Relaxed surfaces of PtNb2Te7 (C2/m)

Miller indices refer to the conventional cell with roughly a = 15.3 Å, b = 3.8 Å, c = 20.1 Å, beta = 109.4°. A slab's termination, or an adsorbate's site, needn't be the most stable one. Unless it was free, the lattice is the bulk crystal's, which may come from another functional.

A (100) slab (8 Nb, 4 Pt and 28 Te atoms), relaxed in r2SCAN+D4:
40
Lattice="3.7617 0 0 0 20.2094 0 0 0 28.7879" pbc="T T F"
Te 0 8.232 7.368
Te 0 5.384 8.03
Te 1.881 2.06 8.25
Nb 1.881 7.147 9.214
Te 1.881 15.858 9.235
Te 0 19.134 9.233
Pt 0 3.095 9.878
Te 1.881 10.039 9.958
Nb 1.881 0.663 10.545
Te 0 12.796 10.468
Te 1.881 4.715 10.899
Nb 0 16.837 11.016
Te 0 7.456 11.379
Pt 1.881 14.403 11.54
Nb 0 10.326 12.13
Te 0 1.74 12.256
Te 1.881 18.574 12.308
Te 0 15.344 13.245
Te 1.881 12.076 13.308
Te 1.881 9.239 13.986
Te 1.881 5.495 14.802
Te 1.881 2.658 15.48
Te 0 19.599 15.543
Te 0 12.994 16.532
Te 1.881 16.369 16.48
Nb 0 4.408 16.658
Pt 1.881 0.331 17.248
Te 0 7.278 17.409
Nb 0 18.106 17.772
Te 1.881 10.019 17.889
Nb 1.881 14.071 18.243
Te 0 1.938 18.32
Te 1.881 4.695 18.83
Pt 0 11.639 18.91
Nb 1.881 7.587 19.574
Te 0 15.809 19.555
Te 1.881 19.085 19.553
Te 1.881 12.674 20.538
Te 0 9.35 20.757
Te 0 6.502 21.42

A (001) slab (4 Nb, 2 Pt and 14 Te atoms), relaxed in r2SCAN+D4:
20
Lattice="3.7617 0 0 -1.8808 7.829 0 0 0 31.7521" pbc="T T F"
Te 0 1.435 7.452
Te 1.881 5.435 7.79
Nb 0 7.402 8.487
Te 1.881 1.978 10.105
Te 1.881 6.917 10.552
Pt 0 1.472 12.003
Te 0 4.135 12.478
Te 1.881 0.276 13.58
Nb 1.881 2.892 14.088
Te 1.881 5.413 15.564
Te 0 2.416 16.188
Nb 0 4.937 17.664
Te 0 7.553 18.172
Te 1.881 3.694 19.274
Pt 1.881 6.357 19.749
Te 0 0.912 21.2
Te 0 5.851 21.648
Nb 1.88 0.427 23.265
Te 0 2.394 23.962
Te 1.881 6.394 24.3

A (11-3) slab (16 Nb, 8 Pt and 56 Te atoms), relaxed in r2SCAN+D4:
80
Lattice="8.0518 0 0 1.4559 21.1039 0 0 0 27.5905" pbc="T T F"
Te 4.049 1.066 7.343
Te 8.823 11.302 7.343
Te 3.295 10.156 7.384
Te 4.9 4.89 7.501
Te 7.61 7.752 7.545
Te 2.794 19.491 7.454
Te 1.509 15.814 7.648
Pt 7.278 5.338 8.635
Nb 5.467 2.789 8.954
Nb 1.5 9.038 9.128
Nb 8.931 13.604 9.056
Nb 4.738 20.062 9.091
Pt 3.056 17.468 9.237
Te 8.048 2.998 9.609
Te 1.566 6.301 9.629
Te 6.377 12.714 9.693
Te 7.317 21.012 9.835
Te 5.63 17.659 9.921
Te 3.128 14.993 10.203
Te 2.205 11.698 10.537
Te 7.395 9.518 10.776
Te 3.881 3.427 11.026
Te 6.492 6.25 11.017
Te 2.071 0.024 11.157
Te 3.293 8.411 11.161
Te 1.296 18.127 11.195
Te 7.817 14.785 11.306
Pt 6.51 3.669 11.783
Nb 3.835 18.307 12.043
Nb 4.737 1.012 12.157
Nb 0.868 7.414 12.191
Nb 7.798 12.08 12.164
Pt 2.103 15.868 12.508
Te 7.241 1.378 13.018
Te 0.854 4.714 12.981
Te 5.292 11.176 13.15
Te 6.305 19.449 13.184
Te 4.691 16.062 13.323
Te 2.092 13.324 13.407
Te 1.151 10.12 13.692
Te 6.6 7.752 13.898
Te 5.658 4.548 14.184
Te 3.059 1.811 14.267
Te 2.458 6.697 14.441
Te 2.901 19.528 14.406
Te 6.896 13.158 14.609
Te 8.561 16.495 14.573
Pt 5.647 2.005 15.083
Nb 8.004 5.793 15.427
Nb 6.882 10.458 15.399
Nb 3.013 16.86 15.434
Nb 5.372 20.67 15.547
Pt 1.24 14.204 15.808
Te 7.985 3.088 16.285
Te 4.457 9.461 16.429
Te 5.679 17.848 16.433
Te 7.91 20.85 16.396
Te 1.259 11.623 16.574
Te 3.869 14.446 16.565
Te 8.407 8.355 16.815
Te 5.545 6.175 17.053
Te 4.623 2.879 17.387
Te 2.12 0.213 17.67
Te 1.889 17.965 17.755
Te 1.373 5.159 17.898
Te 6.184 11.571 17.961
Te 7.754 14.874 17.982
Pt 4.695 0.404 18.354
Nb 6.871 4.269 18.534
Nb 6.251 8.835 18.463
Nb 4.468 18.915 18.5
Nb 2.284 15.084 18.637
Pt 8.524 12.534 18.955
Te 6.241 2.059 19.942
Te 8.192 10.121 20.045
Te 2.85 12.982 20.09
Te 6.413 19.486 20.137
Te 6.979 6.571 20.248
Te 4.455 7.716 20.207
Te 3.701 16.807 20.247

A (113) slab (16 Nb, 8 Pt and 56 Te atoms), relaxed in r2SCAN+D4:
80
Lattice="8.0518 0 0 4.2354 22.7559 0 0 0 26.0935" pbc="T T F"
Te 5.551 12.401 6.514
Te 5.143 15.733 7.127
Te 5.562 19.205 7.222
Te 3.479 3.699 7.452
Te 5.198 7.009 7.927
Te 7.522 22.589 7.9
Pt 5.012 21.723 8.031
Te 10.758 20.281 8.214
Te 7.305 1.127 8.258
Nb 3.583 17.629 8.353
Te 5.993 10.59 8.525
Nb 1.796 1.867 8.625
Te 8.586 4.598 8.752
Te 9.364 8.242 8.832
Nb 2.939 6.094 8.88
Nb 5.115 13.414 8.979
Pt 3.856 9.054 9.088
Te 9.013 17.947 9.28
Te 2.869 11.518 9.417
Te 2.895 14.968 9.583
Te 6.875 14.915 10.5
Te 4.906 17.894 10.648
Te 4.905 21.229 10.659
Pt 7.906 0.998 10.932
Nb 10.548 19.601 10.993
Te 2.451 1.81 11.229
Te 9.718 22.273 11.252
Te 6.299 3.11 11.384
Te 3.347 5.579 11.413
Nb 0.758 4.021 11.488
Nb 2.114 8.272 11.572
Te 4.666 9.055 11.68
Te 5.334 12.705 11.71
Te 7.716 6.65 11.816
Te 8.426 10.337 11.906
Pt 2.978 11.134 12.084
Nb 4.452 15.358 12.082
Te 8.073 20.055 12.307
Te 10.159 13.65 12.474
Te 10.224 16.978 12.635
Te 3.965 19.982 13.458
Te 7.846 0.553 13.62
Te 6.115 16.904 13.787
Pt 6.975 3.07 14.009
Nb 9.736 21.601 14.012
Te 1.526 3.866 14.188
Te 2.237 7.553 14.278
Te 4.618 1.498 14.384
Te 5.286 5.148 14.414
Nb 7.838 5.931 14.521
Nb 9.195 10.183 14.605
Te 6.606 8.625 14.681
Te 3.654 11.093 14.71
Te 4.47 14.686 14.842
Te 7.501 12.393 14.864
Nb 3.64 17.359 15.1
Pt 10.099 13.206 15.161
Te 9.283 15.73 15.435
Te 9.282 19.065 15.445
Te 7.314 22.044 15.594
Te 11.293 21.991 16.511
Te 7.084 2.685 16.676
Te 5.175 19.012 16.814
Pt 6.097 5.15 17.005
Nb 4.838 0.789 17.114
Nb 7.014 8.109 17.214
Te 8.64 5.961 17.262
Te 9.418 9.605 17.342
Nb 8.157 12.336 17.469
Te 3.96 3.614 17.569
Nb 10.605 19.331 17.74
Te 2.648 13.077 17.836
Te 3.43 16.679 17.88
Pt 9.176 15.236 18.062
Te 4.754 7.194 18.166
Te 6.666 14.371 18.194
Te 6.474 10.504 18.642
Te 8.627 17.755 18.872
Te 9.045 21.226 18.967
Te 4.402 1.803 19.58

A (20-1) slab (8 Nb, 4 Pt and 28 Te atoms), relaxed in r2SCAN+D4 with the first 24 atoms held:
40
Lattice="3.7617 0 0 1.8808 18.9488 0 0 0 33.1173" pbc="T T F"
Te 3.762 8.374 12.12
Nb 3.762 17.666 12.16
Te 3.762 0.829 12.604
Te 3.762 13.779 13.316
Pt 1.881 15.675 13.651
Te 3.762 6.016 13.823
Te 1.881 11.04 13.878
Nb 1.881 8.084 14.252
Te 3.762 17.229 14.812
Te 1.881 2.979 15.213
Nb 3.762 12.124 15.772
Te 3.762 9.168 16.146
Te 1.881 14.192 16.201
Pt 3.762 4.533 16.373
Te 1.881 6.429 16.709
Te 3.762 0.43 17.421
Nb 1.881 2.542 17.864
Te 1.881 11.834 17.905
Te 3.762 16.351 18.778
Te 3.762 4.172 19.069
Te 1.881 8.689 19.942
Nb 1.881 17.981 19.983
Te 1.881 1.144 20.426
Te 1.881 14.094 21.138
Te 3.762 2.762 7.383
Pt 1.881 4.167 8.652
Te 3.762 5.999 8.681
Te 1.881 0.086 9.57
Nb 3.762 2.198 10.012
Te 1.881 16.039 10.946
Te 1.881 3.796 11.281
Pt 3.762 15.989 21.483
Te 3.762 11.375 21.636
Nb 3.762 8.347 22.025
Te 1.881 6.305 22.365
Te 1.881 17.542 22.632
Nb 1.881 12.416 23.564
Te 1.881 9.486 23.9
Te 3.762 14.479 24.054
Te 3.762 12.053 25.671

A (40-1) slab (12 Nb, 6 Pt and 42 Te atoms), relaxed in r2SCAN+D4 with the first 33 atoms held:
60
Lattice="3.7617 0 0 1.8808 38.3882 0 0 0 30.8039" pbc="T T F"
Te 1.881 36.503 12.12
Pt 1.881 32.273 12.31
Pt 3.762 20.809 12.704
Te 3.762 16.579 12.894
Te 3.762 5.6 13.184
Te 1.881 22.597 13.419
Te 3.762 25.394 13.426
Te 1.881 13.338 13.606
Nb 3.762 28.364 13.663
Nb 1.881 18.556 13.758
Te 3.762 33.557 13.763
Te 3.762 2.944 14.371
Te 1.881 30.301 14.504
Nb 3.762 14.689 15.117
Te 3.762 38.076 15.113
Nb 1.881 4.881 15.213
Te 3.762 19.907 15.269
Te 1.881 7.851 15.449
Te 3.762 10.647 15.456
Te 1.881 27.645 15.691
Te 1.881 16.665 15.982
Pt 1.881 12.436 16.171
Pt 3.762 0.972 16.565
Te 1.881 35.13 16.755
Te 1.881 24.151 17.045
Te 1.881 2.76 17.28
Te 3.762 5.557 17.288
Nb 3.762 8.527 17.524
Te 3.762 31.889 17.467
Te 3.762 13.72 17.624
Nb 3.762 37.107 17.619
Te 1.881 21.495 18.233
Te 1.881 10.463 18.365
Te 3.762 1.07 7.4
Pt 1.881 2.183 8.929
Te 3.762 36.392 8.992
Te 3.762 3.972 9.338
Te 3.762 25.451 9.342
Te 1.881 33.184 9.74
Nb 1.881 38.367 9.859
Te 3.762 22.77 10.486
Te 1.881 19.525 11.255
Nb 3.762 34.534 11.259
Te 1.881 1.286 11.427
Nb 1.881 24.711 11.352
Te 1.881 27.69 11.582
Te 3.762 30.483 11.579
Nb 3.762 23.431 19.027
Nb 1.881 33.241 18.959
Te 3.762 0.059 19.143
Te 3.762 26.371 19.217
Te 1.881 29.175 19.298
Te 1.881 7.784 19.53
Te 3.762 35.222 19.865
Pt 3.762 30.938 20.035
Te 1.881 23.989 21.111
Nb 1.881 26.986 21.319
Te 1.881 32.237 21.461
Te 3.762 28.92 22.214
Te 3.762 26.225 23.318

A (311) slab (16 Nb, 8 Pt and 56 Te atoms), relaxed in r2SCAN+D4:
80
Lattice="9.6505 0 0 3.5338 20.2505 0 0 0 27.4689" pbc="T T F"
Te 7.642 6.137 7.517
Te 5.138 0.657 7.602
Te 10.981 11.592 7.625
Te 9.733 14.671 8.604
Te 8.509 3.78 9.037
Pt 9.03 7.739 8.982
Te 7.655 9.942 9.065
Nb 6.164 2.384 9.26
Te 4.465 4.371 9.26
Te 9.28 17.935 9.326
Te 10.983 9.428 9.359
Te 4.63 15.604 9.43
Te 5.981 18.255 9.409
Nb 7.44 15.899 9.479
Nb 9.532 12.01 9.862
Te 6.935 13.028 9.917
Nb 6.873 5.998 10.202
Te 4.846 7.776 10.197
Pt 7.932 20.167 10.154
Te 2.249 1.614 10.427
Te 6.476 1.045 11.528
Te 9.081 6.968 11.485
Pt 7.016 8.806 11.462
Nb 4.268 2.785 11.748
Nb 5.124 17.009 11.851
Te 2.677 5.128 12.14
Te 5.521 10.988 12.073
Te 7.872 15.848 12.103
Te 10.372 13.278 12.174
Te 11.94 16.79 12.184
Te 3.671 19.375 12.238
Te 8.972 10.656 12.291
Te 6.342 4.676 12.53
Te 7.153 19.087 12.487
Nb 7.523 13.015 12.829
Te 4.888 14.129 12.794
Nb 4.709 7.086 12.931
Pt 2.153 0.991 13.059
Te 2.633 8.848 13.064
Te 9.73 2.668 13.371
Te 6.877 8.158 14.098
Te 4.324 1.977 14.405
Pt 4.804 9.835 14.41
Nb 2.248 3.74 14.538
Nb 12.619 18.061 14.64
Te 5.603 16.947 14.675
Te 10.266 6.149 14.939
Te 3.338 11.989 14.982
Te 7.636 0.169 15.178
Te 6.82 11.702 15.231
Te 4.281 5.698 15.329
Te 8.201 14.286 15.285
Te 9.77 17.798 15.294
Te 12.269 15.229 15.366
Te 4.97 20.088 15.396
Nb 5.367 14.067 15.618
Nb 2.689 8.041 15.721
Te 10.131 9.781 15.941
Pt 9.592 2.02 16.007
Te 7.527 3.858 15.984
Te 4.708 9.212 17.042
Te 2.111 3.05 17.271
Nb 9.735 4.828 17.267
Pt 2.559 10.909 17.315
Te 3.556 18.048 17.552
Nb 10.609 19.066 17.607
Nb 3.051 15.177 17.989
Te 5.861 15.473 18.039
Te 5.625 1.398 18.11
Te 4.51 12.822 18.06
Te 10.862 13.142 18.143
Te 2.493 6.455 18.209
Nb 10.444 8.442 18.209
Te 8.953 0.884 18.404
Te 8.099 7.046 18.432
Pt 7.578 3.087 18.487
Te 10.408 16.405 18.864
Te 9.16 19.485 19.844
Te 1.819 10.169 19.867
Te 8.966 4.688 19.952

A (112) slab (16 Nb, 8 Pt and 56 Te atoms), relaxed in r2SCAN+D4:
80
Lattice="8.0518 0 0 -2.9376 20.9491 0 0 0 27.47" pbc="T T F"
Te 5.549 11.685 6.425
Te 4.983 5.995 7.021
Te 0.969 3.435 7.135
Te 5.195 14.867 7.522
Nb 2.708 5.195 7.984
Te 5.983 9.579 8.135
Te -2.52 18.241 8.069
Te 1.24 7.397 8.154
Pt 3.832 8.033 8.495
Nb 5.153 12.318 9.022
Nb 3.571 16.529 8.981
Te 2.9 10.424 9.182
Te 2.69 19.171 9.196
Pt 4.999 20.637 9.216
Te 2.417 0.416 9.347
Te 6.404 1.804 9.654
Nb 0.915 2.505 9.949
Te 2.918 13.744 9.851
Te 0.945 16.722 9.929
Te 3.332 4.22 10.326
Te -0.25 5.118 10.806
Nb 2.098 6.883 10.791
Te -1.147 13.575 10.766
Te 4.672 7.614 11.06
Te 4.902 16.493 11.287
Te 0.349 8.898 11.421
Te 5.373 11.222 11.623
Te 4.894 19.797 11.741
Pt 2.976 9.621 11.757
Nb 2.488 18.13 11.858
Pt 6.987 1.315 12.317
Nb 4.469 13.785 12.382
Te 1.653 20.745 12.448
Te 2.116 12.036 12.545
Te 1.509 2.102 12.663
Te 2.183 15.311 13.129
Te 5.345 3.311 13.162
Te 0.011 18.375 13.204
Te 2.209 5.792 13.376
Nb -0.188 4.133 13.466
Nb 1.21 8.391 14.004
Te 6.865 6.731 14.094
Te 3.729 9.212 14.308
Te -1.927 15.098 14.266
Te 3.954 18.162 14.341
Te -0.487 10.422 14.807
Te 6.958 0.488 14.925
Te 4.484 12.727 15.022
Nb 1.668 19.687 15.088
Pt 2.087 11.208 15.154
Nb 3.648 15.343 15.613
Pt 6.098 2.902 15.713
Te 1.242 13.676 15.729
Te 3.701 1.301 15.847
Te 0.673 3.626 16.049
Te 1.234 16.979 16.183
Te 4.402 4.909 16.41
Nb 6.976 5.641 16.679
Te 1.272 7.405 16.664
Te -0.769 19.897 16.704
Te 5.742 8.304 17.144
Nb 0.107 10.019 17.521
Te 5.191 16.75 17.541
Te 3.218 19.729 17.619
Te 2.67 10.719 17.816
Te -1.395 12.107 18.123
Te 6.174 2.1 18.288
Pt 1.137 12.836 18.254
Te 3.446 14.302 18.274
Nb 3.921 0.205 18.448
Nb 2.566 16.943 18.489
Pt 5.242 4.49 18.975
Te 3.091 2.944 19.335
Te -0.218 5.127 19.316
Te 0.604 15.232 19.401
Nb 6.366 7.328 19.486
Te 0.941 18.606 19.948
Te 0.053 9.089 20.335
Te 4.091 6.529 20.449
Te 3.525 0.839 21.045

A (10-1) slab (8 Nb, 4 Pt and 28 Te atoms), relaxed in r2SCAN+D4 with the first 20 atoms held:
40
Lattice="3.7617 0 0 0 20.7913 0 0 0 30.4353" pbc="T T F"
Nb 1.881 13.09 11.709
Te 0 11.013 12.089
Te 0 1.662 12.792
Te 0 5.748 12.911
Te 0 14.808 13.056
Nb 1.881 3.625 13.295
Te 1.881 17.939 13.682
Te 1.881 8.722 14.519
Te 1.881 12.482 14.607
Pt 0 10.598 15.01
Pt 0 2.342 15.425
Te 1.881 0.458 15.828
Te 1.881 4.218 15.916
Te 1.881 15.792 16.753
Nb 1.881 9.315 17.141
Te 0 18.923 17.38
Te 0 7.191 17.524
Te 0 11.278 17.643
Te 0 1.926 18.346
Nb 1.881 20.641 18.726
Te 0 5.553 7.337
Te 0 9.046 7.353
Pt 1.881 7.328 7.993
Te 0 12.58 9.625
Nb 0 6.012 9.989
Te 1.881 15.664 10.265
Te 1.881 3.89 10.375
Te 1.881 7.971 10.565
Te 1.881 19.228 10.699
Nb 0 17.383 11.623
Nb 0 16.348 18.813
Te 1.881 14.503 19.736
Te 1.881 4.969 19.87
Te 1.881 9.05 20.06
Te 1.881 18.067 20.17
Nb 0 6.928 20.446
Te 0 0.36 20.81
Pt 1.881 5.612 22.443
Te 0 3.894 23.082
Te 0 7.387 23.099

A (31-3) slab (16 Nb, 8 Pt and 56 Te atoms), relaxed in r2SCAN+D4 with the first 52 atoms held:
80
Lattice="9.6505 0 0 2.681 19.5884 0 0 0 30.5719" pbc="T T F"
Te 9.344 13.703 11.87
Te 11.471 16.892 11.903
Te 3.146 13.373 11.958
Te 8.453 8.424 12.203
Te 4.047 3.11 12.306
Te 4.627 19.515 12.293
Te 6.085 15.696 12.367
Te 8.186 18.879 12.38
Te 1.679 10.382 12.469
Te 6.986 5.433 12.715
Te 8.312 1.914 12.77
Te 0.788 5.103 12.803
Nb 8.66 11.255 13.108
Te 5.841 10.818 13.289
Nb 3.955 17.023 13.53
Pt 11.362 14.862 13.682
Pt 6.221 3.161 13.94
Nb 3.977 1.001 14.093
Te 2.092 7.205 14.333
Nb 8.924 6.768 14.514
Te 7.145 12.92 14.819
Te 10.597 12.59 14.907
Te 9.272 16.109 14.853
Te 6.253 7.641 15.153
Te 12.078 18.733 15.243
Te 1.848 2.327 15.255
Te 3.885 14.914 15.316
Te 5.987 18.097 15.329
Te 9.13 9.6 15.419
Te 6.112 1.132 15.719
Te 4.787 4.65 15.665
Te 8.239 4.32 15.753
Nb 6.46 10.472 16.058
Te 3.641 10.036 16.239
Nb 11.407 16.24 16.479
Pt 9.163 14.079 16.632
Pt 4.021 2.379 16.89
Nb 1.778 0.218 17.042
Te 9.543 6.423 17.283
Nb 6.724 5.986 17.463
Te 4.945 12.138 17.769
Te 7.072 15.327 17.802
Te 8.397 11.808 17.857
Te 4.054 6.859 18.102
Te 9.299 1.545 18.205
Te 9.878 17.95 18.192
Te 11.336 14.131 18.266
Te 3.787 17.314 18.279
Te 6.931 8.817 18.369
Te 2.588 3.868 18.614
Te 3.913 0.349 18.669
Te 6.04 3.538 18.702
Te 3.078 11.939 8.257
Te 4.632 17.311 8.707
Te 2.269 14.473 8.963
Te 6.707 3.474 9.176
Te 7.767 19.577 9.306
Te 1.647 9.098 9.395
Te 9.775 5.942 9.756
Te 8.184 11.505 10.241
Nb 10.909 11.957 10.249
Pt 3.93 15.629 10.736
Nb 6.05 17.88 10.795
Nb 6.162 1.837 11.145
Pt 8.483 3.986 11.099
Nb 1.247 7.589 11.679
Nb 4.487 9.652 18.893
Nb 9.221 15.403 19.427
Pt 6.9 13.255 19.472
Pt 1.803 1.612 19.836
Nb 12.014 18.949 19.777
Nb 4.475 5.284 20.323
Te 7.199 5.736 20.331
Te 5.609 11.299 20.816
Te 4.087 8.143 21.177
Te 10.298 17.253 21.266
Te 8.677 13.767 21.396
Te 3.464 2.768 21.609
Te 3.782 19.518 21.865
Te 2.655 5.301 22.315

A (20-3) slab (8 Nb, 4 Pt and 28 Te atoms), relaxed in r2SCAN+D4 with the first 20 atoms held:
40
Lattice="3.7617 0 0 -1.8808 25.0617 0 0 0 25.2849" pbc="T T F"
Nb 1.881 15.608 10.353
Te 1.881 10.429 10.643
Nb 0 8.404 10.719
Te 1.881 20.817 10.865
Te 0 3.169 10.995
Pt 1.881 1.231 11.059
Te 0 17.637 11.155
Te 0 13.725 11.308
Te 1.881 6.477 11.691
Te 1.881 24.601 11.98
Te 1.881 15.849 13.305
Te 0 8.911 13.594
Te 1.881 1.664 13.977
Te 0 22.813 14.13
Pt 0 14.157 14.226
Te 1.881 12.219 14.29
Te 1.881 19.633 14.42
Te 0 4.959 14.642
Nb 1.881 6.985 14.565
Nb 1.881 24.842 14.932
Te 0 10.402 7.243
Te 1.881 3.587 7.356
Te 1.881 21.211 7.655
Te 1.881 17.663 8.238
Te 0 7.095 8.362
Pt 1.881 8.992 8.419
Te 0 14.524 8.495
Nb 0 2.011 8.635
Te 0 25.02 8.613
Nb 0 19.695 9.054
Nb 0 20.755 16.231
Nb 1.881 13.377 16.65
Te 0 15.43 16.672
Te 1.881 0.864 16.79
Pt 0 6.397 16.866
Te 1.881 8.293 16.923
Te 1.881 22.787 17.047
Te 1.881 19.239 17.63
Te 0 11.801 17.929
Te 1.881 4.987 18.042

A (40-3) slab (12 Nb, 6 Pt and 42 Te atoms), relaxed in r2SCAN+D4 with the first 37 atoms held:
60
Lattice="3.7617 0 0 1.8808 39.0048 0 0 0 30.8426" pbc="T T F"
Pt 1.881 26.415 12.015
Te 3.762 28.34 11.964
Te 1.881 38.476 12.002
Te 1.881 13.726 12.067
Nb 1.881 1.309 12.855
Te 3.762 3.467 12.866
Te 3.762 8.793 13.02
Nb 1.881 10.905 13.026
Nb 3.762 15.168 13.705
Te 1.881 17.28 13.71
Te 1.881 22.606 13.865
Nb 3.762 24.764 13.876
Te 3.762 12.347 14.664
Te 1.881 26.602 14.729
Te 3.762 31.203 14.679
Pt 1.881 38.663 14.715
Te 3.762 36.738 14.766
Te 1.881 6.097 14.991
Te 1.881 1.413 15.54
Pt 3.762 7.851 15.816
Te 1.881 9.777 15.764
Te 3.762 19.912 15.802
Te 1.881 15.311 15.852
Te 1.881 34.167 15.867
Nb 1.881 21.75 16.655
Te 3.762 23.908 16.666
Te 3.762 29.234 16.82
Nb 1.881 31.346 16.826
Nb 3.762 35.609 17.505
Te 1.881 37.721 17.511
Te 3.762 4.042 17.665
Nb 1.881 6.2 17.676
Te 3.762 8.038 18.529
Te 1.881 12.639 18.479
Pt 3.762 20.099 18.515
Te 3.762 32.788 18.464
Te 1.881 18.174 18.567
Te 3.762 4.307 7.363
Te 3.762 7.74 7.989
Pt 1.881 5.937 8.325
Te 1.881 2.124 10.042
Nb 3.762 4.283 10.053
Te 3.762 10.769 10.878
Te 1.881 6.103 10.973
Te 3.762 24.783 11.139
Te 1.881 21.847 19.338
Te 1.881 1.421 19.562
Te 3.762 15.598 19.61
Te 1.881 35.752 19.652
Nb 3.762 3.241 20.483
Te 1.881 5.401 20.496
Nb 3.762 12.759 20.598
Te 1.881 10.824 21.331
Nb 1.881 17.024 21.279
Te 3.762 19.143 21.342
Pt 1.881 1.585 22.209
Te 1.881 14.23 22.215
Te 1.881 38.786 22.54
Te 3.762 3.214 23.174
Te 3.762 17.102 23.416
